Relaxed point defects in Mg2InSbN4 (Pmn21)

Each is one defect in a periodic cell, named by the atoms that it adds and removes. Nearby atoms may have rearranged, and its site needn't be the most stable one. Unless it was free, the lattice is the bulk crystal's, which may come from another functional.

Co in place of one Mg atom (CoIn8Mg15N32Sb8, charge +3), loosely relaxed in r2SCAN:
64
Lattice="6.8313 5.9434 -5.4865 6.8313 -5.9434 -5.4865 -6.8313 5.9434 -5.4865" pbc="T T T"
Mg 5.11 4.956 -13.718
N 3.406 3.873 -13.151
N 5.011 6.93 -13.082
N 6.829 4.048 -13.008
Mg 5.136 0.942 -11.002
Mg 11.923 0.945 -11.002
Co 1.676 0.995 -11.006
Mg 8.526 0.993 -10.978
In 3.398 3.988 -11.002
Sb 6.822 3.989 -11.003
Mg 5.101 6.934 -10.975
Mg 1.7 6.963 -10.99
N 0.215 1.925 -10.475
N 3.193 1.779 -10.352
N 6.781 2.073 -10.42
N 0.012 8.074 -10.41
N 10.267 1.928 -10.261
N 5.188 4.937 -10.333
N 1.62 4.96 -10.325
N 3.392 7.898 -10.259
Mg 8.547 -0.982 -8.264
In 6.821 1.992 -8.25
Sb 10.229 1.968 -8.262
Mg 5.084 4.947 -8.25
Sb 3.39 7.912 -8.257
Mg 1.707 -0.972 -8.201
Mg 5.114 -1.005 -8.237
In -0.004 1.949 -8.175
Sb 3.361 1.916 -8.22
Mg -1.703 4.924 -8.243
Mg 1.696 4.951 -8.223
Sb -3.363 7.916 -8.213
In 0.014 7.948 -8.224
N 3.396 -2.053 -7.694
N 3.395 3.834 -7.703
N -3.423 3.887 -7.665
N 5.002 0.983 -7.604
N 8.62 0.988 -7.595
N -1.786 6.903 -7.586
N 1.795 6.924 -7.582
N 5.001 6.921 -7.586
N 6.846 -1.933 -7.532
N 1.78 0.962 -7.535
N -0.003 3.992 -7.525
N 6.807 4.046 -7.53
Sb 6.879 -1.944 -5.556
Sb 6.762 4.017 -5.558
In 3.394 -1.985 -5.511
Mg 1.681 0.968 -5.463
Mg 5.136 0.978 -5.476
In 3.382 3.913 -5.497
In -3.364 3.965 -5.515
Sb 0.005 3.968 -5.519
N 5.251 -1.046 -4.851
N -0.005 2.047 -4.915
N 1.613 4.947 -4.862
N -5.226 5.216 -4.93
N 1.595 -0.986 -4.8
N 5.173 4.948 -4.838
N -1.593 4.952 -4.831
N 3.389 1.859 -4.712
In -0.067 1.992 -2.767
Mg 1.704 -1.026 -2.721
N 1.791 1.007 -1.856

Co in place of one Mg atom (CoIn8Mg15N32Sb8, charge -1, atomic moments summing to 2.1 μB), loosely relaxed in r2SCAN:
64
Lattice="6.8313 5.9434 -5.4865 6.8313 -5.9434 -5.4865 -6.8313 5.9434 -5.4865" pbc="T T T"
Mg 5.117 4.953 -13.718
N 3.419 3.876 -13.157
N 5.027 6.927 -13.068
N 6.835 4.038 -13.001
Co 1.686 0.988 -10.985
Mg 5.119 0.984 -10.98
Mg 8.534 0.992 -10.976
Mg 11.967 0.985 -10.982
In 3.41 3.946 -10.978
Sb 6.831 3.992 -10.995
Mg 1.703 6.941 -10.981
Mg 5.123 6.938 -10.975
N 0.032 2.047 -10.432
N 6.822 2.07 -10.421
N 0.005 8.025 -10.42
N 3.377 1.883 -10.274
N 10.253 1.915 -10.261
N 1.614 4.967 -10.325
N 5.212 4.96 -10.324
N 3.41 7.87 -10.261
Sb 3.406 1.951 -8.261
Sb 10.247 1.961 -8.258
Sb 3.412 7.905 -8.258
Mg 1.712 -0.975 -8.235
Mg 5.121 -0.992 -8.228
Mg 8.547 -0.992 -8.235
In 0.007 1.979 -8.245
In 6.826 1.99 -8.238
Mg -1.71 4.952 -8.232
Mg 1.711 4.953 -8.234
Mg 5.111 4.951 -8.237
In 0 7.937 -8.238
N 3.41 -2.062 -7.677
N -3.415 3.879 -7.674
N 3.411 3.871 -7.678
N 1.803 0.983 -7.557
N 5.023 0.982 -7.58
N 8.634 0.984 -7.585
N -1.8 6.926 -7.578
N 1.802 6.927 -7.58
N 5.024 6.927 -7.583
N 6.835 -1.912 -7.514
N 0 4.025 -7.515
N 6.824 4.034 -7.518
In 3.413 -1.981 -5.494
Sb 6.833 -1.956 -5.511
Mg 1.701 0.991 -5.479
Mg 5.13 0.994 -5.486
In 3.414 3.947 -5.494
In -3.419 3.975 -5.494
Sb 0 3.985 -5.51
Sb 6.833 4.001 -5.516
N -0.003 2.066 -4.927
N 1.61 -0.98 -4.822
N 5.22 -0.985 -4.834
N 3.413 1.905 -4.761
N -5.219 5.014 -4.847
N -1.609 4.962 -4.83
N 1.613 4.961 -4.838
N 5.213 4.962 -4.835
Sb 3.413 1.954 -2.76
Mg 1.71 -0.99 -2.73
In 0.002 1.985 -2.743
N 1.8 0.982 -2.06

Co in place of one Mg atom (CoIn8Mg15N32Sb8, atomic moments summing to 2.8 μB), loosely relaxed in r2SCAN:
64
Lattice="6.8313 5.9434 -5.4865 6.8313 -5.9434 -5.4865 -6.8313 5.9434 -5.4865" pbc="T T T"
Mg 5.116 4.953 -13.717
N 3.418 3.875 -13.156
N 5.027 6.931 -13.069
N 6.835 4.04 -13
Co 1.687 0.995 -10.99
Mg 5.117 0.985 -10.979
Mg 8.533 0.993 -10.973
Mg 11.968 0.986 -10.981
In 3.406 3.938 -10.981
Sb 6.827 3.989 -10.999
Mg 1.704 6.943 -10.979
Mg 5.123 6.94 -10.974
N 0.045 2.039 -10.431
N 6.82 2.072 -10.415
N 0.005 8.027 -10.415
N 3.363 1.875 -10.275
N 10.255 1.918 -10.257
N 1.613 4.964 -10.326
N 5.208 4.955 -10.327
N 3.41 7.873 -10.257
Sb 3.4 1.948 -8.261
Sb 10.249 1.966 -8.256
Sb 3.411 7.911 -8.258
Mg 1.712 -0.974 -8.239
Mg 5.121 -0.991 -8.231
Mg 8.547 -0.992 -8.236
In 0.009 1.978 -8.245
In 6.827 1.994 -8.235
Mg -1.71 4.95 -8.233
Mg 1.712 4.952 -8.232
Mg 5.111 4.952 -8.235
In 0.001 7.94 -8.237
N 3.411 -2.059 -7.675
N -3.416 3.881 -7.669
N 3.413 3.867 -7.678
N 1.802 0.982 -7.557
N 5.022 0.985 -7.583
N 8.637 0.987 -7.588
N -1.798 6.927 -7.581
N 1.804 6.93 -7.581
N 5.02 6.931 -7.585
N 6.835 -1.912 -7.514
N 0 4.023 -7.515
N 6.825 4.037 -7.514
In 3.412 -1.983 -5.495
Sb 6.842 -1.966 -5.517
Mg 1.699 0.991 -5.48
Mg 5.131 0.994 -5.486
In 3.414 3.94 -5.496
In -3.419 3.978 -5.492
Sb 0 3.978 -5.515
Sb 6.828 4.002 -5.515
N -0.002 2.064 -4.92
N -5.224 5.027 -4.858
N 1.606 -0.983 -4.824
N 5.227 -0.992 -4.839
N 3.412 1.901 -4.756
N -1.604 4.96 -4.836
N 1.612 4.955 -4.843
N 5.209 4.96 -4.837
Sb 3.416 1.957 -2.756
Mg 1.71 -0.989 -2.729
In 0.003 1.986 -2.74
N 1.805 0.985 -2.049

Co in place of one Mg atom (CoIn8Mg15N32Sb8, charge +2, atomic moments summing to 4.4 μB), loosely relaxed in r2SCAN:
64
Lattice="6.8313 5.9434 -5.4865 6.8313 -5.9434 -5.4865 -6.8313 5.9434 -5.4865" pbc="T T T"
Mg 5.117 4.96 -13.713
N 3.414 3.876 -13.149
N 5.024 6.936 -13.076
N 6.836 4.045 -13.005
Co 1.706 0.993 -11.001
Mg 5.136 0.967 -10.986
Mg 8.534 1 -10.97
Mg 11.951 0.972 -10.983
In 3.411 3.977 -10.989
Sb 6.831 3.994 -11.001
Mg 5.116 6.938 -10.975
Mg 1.706 6.95 -10.981
N 0.137 1.998 -10.454
N 6.803 2.078 -10.417
N 0.013 8.048 -10.407
N 3.275 1.835 -10.298
N 10.267 1.93 -10.256
N 5.203 4.949 -10.328
N 1.622 4.957 -10.319
N 3.404 7.882 -10.252
Sb 10.241 1.972 -8.257
Sb 3.405 7.91 -8.251
Mg 1.713 -0.977 -8.225
Mg 5.12 -0.999 -8.233
Mg 8.55 -0.982 -8.25
Sb 3.389 1.936 -8.224
In 0.002 1.969 -8.206
In 6.835 1.997 -8.244
Mg -1.706 4.938 -8.236
Mg 1.708 4.954 -8.223
Mg 5.105 4.954 -8.24
Sb -3.375 7.921 -8.239
In 0.015 7.945 -8.223
N 3.406 -2.055 -7.686
N -3.421 3.89 -7.66
N 3.412 3.853 -7.691
N 1.794 0.972 -7.561
N 5.02 0.986 -7.597
N 8.634 0.989 -7.588
N -1.796 6.918 -7.579
N 1.804 6.927 -7.576
N 5.02 6.927 -7.578
N 6.846 -1.926 -7.521
N 0.001 4.01 -7.522
N 6.822 4.045 -7.517
In 3.404 -1.98 -5.504
Sb 6.864 -1.949 -5.535
Mg 1.694 0.98 -5.482
Mg 5.141 0.984 -5.481
In 3.4 3.938 -5.496
In -3.385 3.96 -5.5
Sb 0.005 3.978 -5.519
Sb 6.79 4.001 -5.536
N 0.002 2.059 -4.919
N 1.614 4.955 -4.852
N -5.234 5.111 -4.904
N 1.604 -0.977 -4.809
N 5.243 -1.017 -4.845
N -1.599 4.96 -4.832
N 5.198 4.957 -4.833
N 3.405 1.885 -4.741
In -0.039 1.997 -2.765
Mg 1.71 -1.005 -2.726
N 1.806 1.017 -1.944

Co in place of one Mg atom (CoIn8Mg15N32Sb8, charge +3), loosely relaxed in HSE06:
64
Lattice="6.8313 5.9434 -5.4865 6.8313 -5.9434 -5.4865 -6.8313 5.9434 -5.4865" pbc="T T T"
Mg 5.113 4.954 -13.716
N 3.405 3.864 -13.143
N 5.01 6.939 -13.089
N 6.83 4.039 -12.994
Mg 5.135 0.941 -11.005
Mg 11.919 0.945 -11.003
Co 1.676 1.001 -11.003
Mg 8.527 0.996 -10.979
In 3.398 3.987 -11.005
Sb 6.819 3.985 -11.001
Mg 5.1 6.934 -10.973
Mg 1.702 6.969 -10.992
N 0.225 1.943 -10.479
N 6.779 2.081 -10.417
N 0.017 8.095 -10.407
N 3.18 1.779 -10.336
N 5.188 4.924 -10.34
N 1.622 4.951 -10.333
N 10.269 1.933 -10.249
N 3.392 7.907 -10.246
Mg 8.544 -0.982 -8.267
In 6.822 1.997 -8.256
Sb 10.232 1.971 -8.262
Mg 5.085 4.945 -8.251
Sb 3.391 7.915 -8.256
Mg 1.705 -0.975 -8.196
Mg 5.112 -1.005 -8.24
Sb 3.356 1.916 -8.221
In -0.006 1.951 -8.171
Mg -1.7 4.92 -8.243
Mg 1.695 4.949 -8.222
Sb -3.367 7.92 -8.203
In 0.014 7.954 -8.225
N 3.396 -2.064 -7.687
N 3.395 3.819 -7.7
N -3.424 3.877 -7.663
N 4.997 0.994 -7.615
N 8.623 0.999 -7.605
N -1.789 6.912 -7.594
N 1.797 6.935 -7.593
N 4.999 6.931 -7.594
N 6.844 -1.939 -7.524
N 1.779 0.97 -7.541
N -0.002 3.982 -7.513
N 6.808 4.039 -7.519
Sb 6.886 -1.946 -5.56
Sb 6.765 4.027 -5.557
In 3.395 -1.995 -5.511
Mg 1.682 0.964 -5.46
Mg 5.136 0.979 -5.474
In 3.38 3.907 -5.495
In -3.36 3.957 -5.523
Sb 0.006 3.964 -5.518
N 5.258 -1.062 -4.86
N -0.003 2.057 -4.909
N 1.611 4.937 -4.872
N -5.232 5.218 -4.945
N 1.593 -1.001 -4.81
N -1.593 4.942 -4.843
N 5.174 4.94 -4.846
N 3.387 1.863 -4.692
In -0.072 1.999 -2.767
Mg 1.703 -1.03 -2.723
N 1.796 1.021 -1.847

Co in place of one Mg atom (CoIn8Mg15N32Sb8, charge +2, atomic moments summing to 4.5 μB), relaxed in HSE06:
64
Lattice="6.8313 5.9434 -5.4865 6.8313 -5.9434 -5.4865 -6.8313 5.9434 -5.4865" pbc="T T T"
Mg 5.12 4.958 -13.715
N 3.413 3.867 -13.145
N 5.02 6.945 -13.084
N 6.836 4.037 -12.99
Co 1.708 1 -11
Mg 5.138 0.963 -10.99
Mg 8.536 1 -10.973
Mg 11.946 0.968 -10.987
In 3.409 3.981 -10.996
Sb 6.831 3.989 -10.999
Mg 5.114 6.938 -10.974
Mg 1.707 6.956 -10.983
N 0.139 2.011 -10.45
N 6.801 2.086 -10.413
N 0.016 8.068 -10.405
N 3.272 1.842 -10.282
N 1.62 4.949 -10.33
N 5.205 4.935 -10.337
N 10.269 1.934 -10.246
N 3.403 7.891 -10.242
Mg 8.547 -0.982 -8.252
Sb 10.241 1.973 -8.258
Sb 3.406 7.914 -8.252
Mg 1.711 -0.979 -8.217
Mg 5.119 -0.999 -8.235
Sb 3.388 1.937 -8.219
In 0 1.972 -8.198
In 6.833 2.002 -8.247
Mg -1.701 4.936 -8.234
Mg 1.704 4.954 -8.224
Mg 5.106 4.952 -8.241
Sb -3.375 7.922 -8.23
In 0.015 7.95 -8.226
N 3.406 -2.066 -7.68
N 3.409 3.841 -7.688
N -3.418 3.877 -7.66
N 1.794 0.982 -7.564
N 5.017 0.997 -7.605
N 8.634 1 -7.598
N -1.795 6.928 -7.588
N 1.806 6.939 -7.588
N 5.016 6.938 -7.589
N 6.844 -1.929 -7.512
N 0.003 3.999 -7.507
N 6.822 4.036 -7.506
In 3.406 -1.989 -5.505
Sb 6.866 -1.949 -5.54
Mg 1.694 0.979 -5.475
Mg 5.141 0.986 -5.477
In 3.398 3.931 -5.496
In -3.38 3.954 -5.508
Sb 0.006 3.976 -5.514
Sb 6.795 4.01 -5.535
N 5.248 -1.032 -4.852
N 0.002 2.07 -4.913
N 1.614 4.945 -4.861
N -5.231 5.109 -4.912
N 1.604 -0.991 -4.817
N -1.598 4.948 -4.843
N 5.198 4.945 -4.844
N 3.403 1.891 -4.722
In -0.046 2.007 -2.766
Mg 1.709 -1.013 -2.726
N 1.809 1.027 -1.946

Co in place of one Mg atom (CoIn8Mg15N32Sb8, charge +1, atomic moments summing to 3.6 μB), relaxed in HSE06:
64
Lattice="6.8313 5.9434 -5.4865 6.8313 -5.9434 -5.4865 -6.8313 5.9434 -5.4865" pbc="T T T"
Mg 5.117 4.952 -13.715
N 3.413 3.861 -13.148
N 5.022 6.942 -13.082
N 6.837 4.034 -12.992
Co 1.692 0.997 -10.985
Mg 5.117 0.979 -10.981
Mg 8.535 0.997 -10.974
Mg 11.964 0.981 -10.981
In 3.41 3.957 -10.988
Sb 6.829 3.987 -11
Mg 5.119 6.939 -10.974
Mg 1.707 6.953 -10.983
N 0.109 2.043 -10.434
N 6.807 2.083 -10.414
N 0.012 8.056 -10.407
N 3.298 1.872 -10.263
N 5.208 4.939 -10.336
N 1.62 4.956 -10.333
N 10.265 1.93 -10.248
N 3.409 7.884 -10.243
Sb 10.245 1.971 -8.26
Sb 3.411 7.912 -8.253
Mg 1.711 -0.978 -8.236
Mg 5.121 -0.996 -8.233
Mg 8.546 -0.988 -8.245
Sb 3.391 1.945 -8.239
In 0.001 1.98 -8.219
In 6.827 2 -8.244
Mg -1.704 4.941 -8.234
Mg 1.709 4.953 -8.227
Mg 5.108 4.95 -8.237
Sb -3.405 7.905 -8.23
In 0.003 7.945 -8.231
N 3.407 -2.068 -7.677
N 3.41 3.849 -7.675
N -3.416 3.872 -7.666
N 1.796 0.985 -7.566
N 5.015 0.997 -7.598
N 8.635 1 -7.6
N -1.802 6.931 -7.585
N 1.805 6.941 -7.59
N 5.02 6.939 -7.588
N 6.839 -1.926 -7.508
N 0.003 4.008 -7.503
N 6.823 4.031 -7.505
In 3.41 -1.988 -5.503
Sb 6.859 -1.954 -5.528
Mg 1.696 0.984 -5.478
Mg 5.135 0.992 -5.481
In 3.409 3.933 -5.492
In -3.397 3.957 -5.505
Sb 0.003 3.98 -5.512
Sb 6.817 4.007 -5.528
N 5.242 -1.019 -4.85
N 0.001 2.075 -4.915
N 1.615 4.945 -4.856
N -5.217 5.058 -4.911
N 1.604 -0.995 -4.825
N 5.211 4.949 -4.844
N -1.603 4.95 -4.844
N 3.405 1.897 -4.728
In -0.018 1.994 -2.754
Mg 1.708 -1.001 -2.728
N 1.8 1.007 -1.996

Co in place of one Mg atom (CoIn8Mg15N32Sb8, atomic moments summing to 2.8 μB), loosely relaxed in HSE06:
64
Lattice="6.8313 5.9434 -5.4865 6.8313 -5.9434 -5.4865 -6.8313 5.9434 -5.4865" pbc="T T T"
Mg 5.117 4.952 -13.716
N 3.417 3.865 -13.15
N 5.024 6.941 -13.077
N 6.833 4.029 -12.987
Co 1.69 0.997 -10.989
Mg 5.119 0.987 -10.979
Mg 8.535 0.993 -10.974
Mg 11.964 0.987 -10.978
In 3.408 3.938 -10.981
Sb 6.83 3.985 -10.997
Mg 1.703 6.943 -10.978
Mg 5.123 6.94 -10.973
N 0.026 2.065 -10.419
N 6.822 2.081 -10.412
N 0.004 8.04 -10.41
N 3.382 1.896 -10.254
N 5.215 4.944 -10.335
N 1.611 4.953 -10.333
N 10.253 1.923 -10.244
N 3.411 7.876 -10.244
Sb 3.406 1.955 -8.26
Sb 10.247 1.966 -8.256
Sb 3.416 7.91 -8.256
Mg 1.71 -0.978 -8.235
Mg 5.121 -0.993 -8.231
Mg 8.544 -0.993 -8.233
In 0.004 1.987 -8.244
In 6.827 1.999 -8.24
Mg -1.71 4.949 -8.232
Mg 5.114 4.949 -8.235
Mg 1.71 4.951 -8.23
In 0 7.943 -8.238
N 3.411 -2.073 -7.669
N -3.417 3.868 -7.667
N 3.413 3.858 -7.67
N 1.805 0.997 -7.572
N 5.021 0.996 -7.592
N 8.636 0.998 -7.594
N -1.804 6.939 -7.591
N 1.807 6.942 -7.59
N 5.021 6.938 -7.591
N 6.833 -1.92 -7.5
N 0 4.017 -7.501
N 6.826 4.026 -7.502
In 3.412 -1.991 -5.497
Sb 6.841 -1.964 -5.514
Mg 1.701 0.993 -5.482
Mg 5.13 0.994 -5.486
In 3.412 3.939 -5.497
In -3.419 3.964 -5.497
Sb -0.001 3.98 -5.513
Sb 6.832 4 -5.516
N -0.001 2.079 -4.918
N -5.223 4.99 -4.859
N 1.607 -0.994 -4.837
N 5.228 -1.003 -4.847
N -1.607 4.948 -4.845
N 1.61 4.945 -4.849
N 5.214 4.946 -4.846
N 3.413 1.912 -4.746
Sb 3.414 1.962 -2.758
Mg 1.709 -0.991 -2.733
In -0.001 1.993 -2.746
N 1.804 0.998 -2.081

Cr in place of one Sb atom (CrIn8Mg16N32Sb7, charge -1), loosely relaxed in r2SCAN:
64
Lattice="6.8313 5.9434 -5.4865 6.8313 -5.9434 -5.4865 -6.8313 5.9434 -5.4865" pbc="T T T"
Mg 5.114 4.956 -13.732
N 3.395 3.889 -13.187
N 5.029 6.937 -13.078
N 6.831 4.029 -13.021
Mg 1.697 0.991 -10.984
Mg 5.163 0.959 -10.988
Mg 8.498 0.959 -10.988
Mg 11.964 0.991 -10.984
In 3.412 3.962 -10.989
Sb 6.831 3.992 -11.016
Mg 1.708 6.915 -10.989
Mg 5.144 6.984 -10.987
N -0.001 8.002 -10.45
N -0.001 2.078 -10.381
N 6.831 2.075 -10.417
N 3.434 1.893 -10.286
N 10.227 1.892 -10.285
N 1.61 4.953 -10.28
N 5.224 4.989 -10.348
N 3.415 7.852 -10.264
Mg 5.155 -1.016 -8.289
Mg 8.505 -1.016 -8.292
Sb 3.423 1.955 -8.282
Sb 10.238 1.956 -8.281
In 0 7.923 -8.263
Sb 3.421 7.902 -8.263
Mg 1.716 -0.988 -8.246
In -0.001 2.026 -8.195
In 6.831 1.991 -8.238
Mg -1.7 4.952 -8.179
Mg 1.701 4.953 -8.178
Mg 5.122 4.962 -8.248
N 3.435 -2.054 -7.699
N -3.423 3.87 -7.692
N 3.422 3.869 -7.692
N 1.801 0.994 -7.592
N 5.027 0.951 -7.611
N 8.635 0.951 -7.612
N -1.807 6.933 -7.58
N 1.806 6.933 -7.58
N 5.046 6.94 -7.597
N 6.831 -1.904 -7.487
N 6.831 4.031 -7.527
N -0.002 4.041 -7.338
In 3.417 -1.982 -5.502
Sb 6.83 -1.95 -5.494
Mg 1.686 1.04 -5.502
Mg 5.121 0.971 -5.502
In -3.367 3.958 -5.503
Cr -0.002 3.993 -5.544
In 3.366 3.957 -5.503
Sb 6.831 3.991 -5.52
N 0 2.277 -5.003
N 1.605 -0.954 -4.861
N -1.438 4.872 -4.928
N 1.435 4.872 -4.929
N -5.201 4.954 -4.852
N 5.2 4.954 -4.852
N 5.218 -0.99 -4.793
N 3.414 1.908 -4.777
Mg 1.709 -0.981 -2.761
In -0.001 2.032 -2.809
Sb 3.41 1.958 -2.775
N 1.784 0.997 -2.11

Cr in place of one Sb atom (CrIn8Mg16N32Sb7, atomic moments summing to 0.9 μB), relaxed in r2SCAN:
64
Lattice="6.8313 5.9434 -5.4865 6.8313 -5.9434 -5.4865 -6.8313 5.9434 -5.4865" pbc="T T T"
Mg 5.113 4.955 -13.726
N 3.397 3.885 -13.171
N 5.025 6.931 -13.07
N 6.831 4.03 -13.011
Mg 1.695 0.997 -10.973
Mg 5.162 0.959 -10.97
Mg 8.499 0.959 -10.97
Mg 11.966 0.997 -10.974
In 3.411 3.963 -10.981
Sb 6.83 3.991 -11.01
Mg 1.707 6.919 -10.977
Mg 5.148 6.984 -10.983
N -0.001 2.072 -10.364
N 6.83 2.08 -10.408
N -0.001 8.004 -10.423
N 3.432 1.901 -10.269
N 10.229 1.901 -10.269
N 1.605 4.951 -10.275
N 5.225 4.985 -10.339
N 3.416 7.849 -10.25
Mg 5.152 -1.009 -8.277
Mg 8.51 -1.009 -8.277
Sb 3.418 1.953 -8.268
Sb 10.244 1.953 -8.268
Sb 3.417 7.903 -8.251
Mg 1.717 -0.989 -8.239
In 0 2.03 -8.172
In 6.831 1.989 -8.232
Mg -1.697 4.946 -8.169
Mg 1.695 4.946 -8.169
Mg 5.121 4.963 -8.239
In -0.001 7.929 -8.242
N 3.434 -2.059 -7.684
N -3.423 3.87 -7.68
N 3.422 3.87 -7.681
N 1.806 0.988 -7.583
N 5.026 0.961 -7.601
N 8.636 0.961 -7.6
N -1.808 6.931 -7.569
N 1.807 6.931 -7.568
N 5.049 6.946 -7.592
N 6.831 -1.895 -7.477
N 6.831 4.031 -7.517
N -0.001 4.044 -7.319
In 3.418 -1.981 -5.493
Sb 6.83 -1.964 -5.487
Mg 1.682 1.041 -5.496
Mg 5.123 0.975 -5.49
In -3.376 3.941 -5.501
In 3.374 3.941 -5.502
Cr -0.001 4.004 -5.519
Sb 6.83 3.981 -5.517
N -0.001 2.267 -4.984
N 1.604 -0.958 -4.852
N -1.479 4.861 -4.919
N 1.477 4.861 -4.918
N -5.206 4.951 -4.851
N 5.203 4.951 -4.851
N 5.223 -0.992 -4.788
N 3.414 1.906 -4.763
Mg 1.709 -0.981 -2.752
In 0 2.046 -2.797
Sb 3.413 1.959 -2.764
N 1.782 1.003 -2.105

Cr in place of one Sb atom (CrIn20Mg40N80Sb19, charge +1), loosely relaxed in r2SCAN:
160
Lattice="-13.6626 0 0 -6.8313 -5.9434 10.9729 -6.8313 11.8867 5.4865" pbc="T T T"
Mg -8.547 -0.994 2.748
Mg -5.117 -0.993 2.748
Sb -10.25 1.962 2.725
In -6.832 1.986 2.742
Sb -3.415 1.962 2.724
Mg -8.545 4.953 2.749
Mg -5.118 4.954 2.749
Mg -15.378 -0.996 2.753
Mg -11.949 -0.995 2.752
In -13.663 1.98 2.764
Mg -15.366 4.948 2.8
Mg -11.961 4.949 2.802
N -10.257 3.878 3.318
N -3.405 3.878 3.318
N -15.458 0.994 3.413
N -11.868 0.994 3.414
N -8.644 0.985 3.402
N -5.019 0.986 3.402
N -15.46 6.921 3.406
N -11.862 6.921 3.406
N -8.636 6.925 3.398
N -5.023 6.926 3.399
N -6.832 4.028 3.471
N -13.662 4.009 3.712
In -17.073 -1.978 5.489
In -10.251 -1.977 5.489
Sb -6.83 -1.953 5.467
Sb -13.662 -1.946 5.467
Mg -15.361 1.029 5.494
Mg -11.966 1.03 5.495
Mg -8.536 0.993 5.495
Mg -5.128 0.992 5.495
In -17.068 3.936 5.483
In -10.257 3.936 5.483
Cr -13.664 3.988 5.463
Sb -6.832 3.98 5.468
Mg -18.79 6.934 5.49
Mg -15.332 6.915 5.486
Mg -11.993 6.916 5.486
Mg -8.535 6.934 5.49
In -17.073 9.878 5.487
Sb -13.663 9.922 5.466
In -10.252 9.879 5.487
Sb -6.831 9.924 5.469
N -13.664 2.308 5.997
N -12.226 4.832 6.05
N -8.442 -0.978 6.144
N -5.219 -0.979 6.145
N -15.265 -0.949 6.138
N -12.06 -0.949 6.139
N -6.832 2.067 6.058
N -15.102 4.834 6.051
N -18.87 4.955 6.141
N -8.456 4.955 6.141
N -13.663 8.005 6.056
N -6.831 8.008 6.053
N -18.877 10.894 6.145
N -15.274 10.896 6.142
N -12.051 10.895 6.142
N -8.448 10.894 6.146
N -17.071 1.917 6.219
N -10.257 1.918 6.219
N -17.057 7.822 6.208
N -10.267 7.823 6.207
Sb -17.08 -3.978 8.211
In -13.663 -3.953 8.233
Sb -10.245 -3.978 8.211
In -6.831 -3.956 8.219
Mg -18.78 -0.993 8.235
Mg -15.371 -0.99 8.235
Mg -11.954 -0.99 8.236
Mg -8.544 -0.993 8.234
Sb -17.079 1.963 8.217
In -13.662 2.033 8.238
Sb -10.246 1.963 8.218
In -6.831 1.989 8.238
Mg -15.345 4.934 8.214
Mg -11.981 4.934 8.216
Mg -18.78 4.957 8.238
Mg -8.546 4.956 8.238
In -20.494 7.938 8.232
Sb -17.075 7.895 8.207
In -13.663 7.946 8.234
Sb -10.249 7.895 8.206
N -17.078 -2.061 8.801
N -10.246 -2.061 8.8
N -17.062 3.885 8.772
N -10.263 3.885 8.773
N -17.077 9.812 8.794
N -10.25 9.811 8.794
N -18.683 0.981 8.896
N -15.448 0.998 8.864
N -11.877 0.998 8.866
N -8.641 0.981 8.896
N -18.689 6.931 8.886
N -15.46 6.906 8.859
N -11.864 6.906 8.858
N -8.635 6.93 8.886
N -13.663 -1.911 8.956
N -6.831 -1.909 8.965
N -20.494 4.03 8.952
N -13.663 4.043 8.974
N -20.495 9.981 8.957
N -13.663 9.983 8.956
Mg -18.791 -4.957 10.984
Mg -15.366 -4.957 10.977
Mg -11.96 -4.957 10.976
Mg -8.535 -4.956 10.985
Sb -20.493 -1.962 10.962
In -17.082 -1.986 10.981
Sb -13.662 -1.961 10.954
In -10.242 -1.986 10.98
Mg -18.793 0.985 10.995
Mg -15.359 0.993 10.975
Mg -11.966 0.993 10.976
Mg -8.531 0.985 10.995
Sb -20.494 3.986 10.952
In -17.075 3.961 10.969
Sb -13.663 3.994 10.974
In -10.251 3.961 10.97
Mg -22.196 6.943 10.981
Mg -18.793 6.943 10.981
Mg -15.368 6.937 10.967
Mg -11.958 6.936 10.967
N -13.663 -3.878 11.539
N -20.493 2.07 11.538
N -13.663 2.075 11.537
N -20.494 8.027 11.539
N -13.663 8.015 11.527
N -20.494 -3.871 11.571
N -15.274 -0.983 11.628
N -12.05 -0.983 11.629
N -22.106 4.962 11.623
N -18.882 4.961 11.624
N -15.278 4.967 11.637
N -12.049 4.967 11.637
N -17.08 -4.031 11.705
N -10.247 -4.032 11.704
N -22.092 -0.993 11.673
N -18.894 -0.994 11.675
N -17.077 1.912 11.692
N -10.248 1.912 11.693
N -23.911 7.866 11.696
N -17.078 7.867 11.696
Sb -23.907 1.954 13.695
In -20.493 1.999 13.714
Sb -17.077 1.954 13.695
In -13.661 1.99 13.718
Mg -22.209 4.953 13.72
Mg -18.778 4.952 13.72
Mg -15.38 4.955 13.731
Mg -11.944 4.955 13.731
N -23.905 3.866 14.281
N -17.081 3.867 14.281
N -20.494 4.033 14.441
N -13.662 4.033 14.443
N -25.522 6.935 14.378
N -22.302 6.929 14.37
N -18.686 6.929 14.369
N -15.465 6.935 14.379
